Relaxed point defects in In2Al4O9 (P-3c1)

Each is one defect in a periodic cell, named by the atoms that it adds and removes. Nearby atoms may have rearranged, and its site needn't be the most stable one. Unless it was free, the lattice is the bulk crystal's, which may come from another functional.

One interstitial H atom (Al24HIn12O54), relaxed in r2SCAN with the lattice free:
91
Lattice="0.045 0.0084 13.5941 7.4849 4.3328 -13.5663 0.0273 8.7216 13.5995" pbc="T T T"
O 5.572 4.23 -7.873
Al 4.988 2.912 -6.59
Al 7.49 7.234 -6.596
O 6.434 5.93 -5.698
Al 4.951 5.695 -4.321
Al 2.473 1.464 -4.235
H 6.567 7.352 -4.229
Al 7.497 10.136 -4.204
O 5.99 7.158 -3.459
O 3.328 2.903 -3.381
O 5.831 4.328 -3.395
Al 5.004 2.898 -2.521
O 4.456 4.244 -1.071
O 6.7 6.078 -1.053
O 6.939 8.57 -1.041
Al 2.52 1.453 -0.188
Al 5.031 5.811 -0.193
Al 5.03 2.907 0.241
O 1.07 1.609 1.106
O 3.374 2.634 1.111
O 5.622 4.476 1.105
O 3.574 5.971 1.079
O 5.877 6.984 1.124
O 6.075 10.313 1.112
In 2.521 4.369 1.907
In 5.007 8.715 1.922
Al 2.517 1.464 2.559
Al 5.031 5.811 2.561
O 1.67 2.912 3.403
O 4.191 4.366 3.407
O 6.697 5.801 3.419
O 4.18 7.256 3.412
O 6.696 8.705 3.426
O 6.679 11.602 3.43
Al 5.012 2.91 4.258
Al 7.523 7.247 4.263
In 2.5 4.365 4.905
In 5.019 8.716 4.914
In 7.526 13.053 4.928
O 0.864 1.732 5.699
O 3.578 2.761 5.699
O 0.58 4.254 5.73
O 3.364 6.086 5.723
O 6.086 7.099 5.719
O 3.1 8.601 5.732
O 5.868 10.429 5.751
Al 2.509 1.467 6.577
Al 5.02 5.812 6.564
Al 7.522 10.161 6.62
Al 2.506 7.258 7.019
O 1.625 2.627 7.887
O 4.424 4.478 7.887
O 1.431 5.96 7.902
O 4.178 6.98 7.898
O 3.908 10.4 7.891
O 6.656 11.32 7.915
O 6.921 8.77 7.967
In 4.925 8.793 8.625
In 2.487 4.34 8.697
O 0.886 1.466 10.236
O 0.849 4.347 10.234
O 3.39 5.825 10.196
O 0.863 7.255 10.205
O 3.385 8.723 10.206
O 5.859 10.145 10.218
Al 2.546 7.274 11.059
Al 0.154 2.893 11.225
In 2.589 4.394 11.715
In 5.06 8.769 11.742
O 1.702 6.104 12.513
O 4.034 7.115 12.486
O 1.965 8.609 12.514
O 4.182 10.474 12.529
O 6.499 11.443 12.53
O 1.518 2.785 12.553
Al 0.045 5.826 13.393
Al 2.554 7.277 13.815
Al 0.049 2.923 13.878
O 0.638 4.496 14.698
O 0.899 7.001 14.686
O 3.142 8.841 14.686
In 0.035 8.717 15.501
Al 0.044 5.824 16.145
O 1.714 5.831 17.002
O 1.72 8.725 17.004
O 4.216 10.179 17.01
Al 2.553 7.275 17.856
O 1.104 7.122 19.321
O 1.985 8.843 21.501
In 0.06 8.708 22.289
In 0.073 8.712 25.299
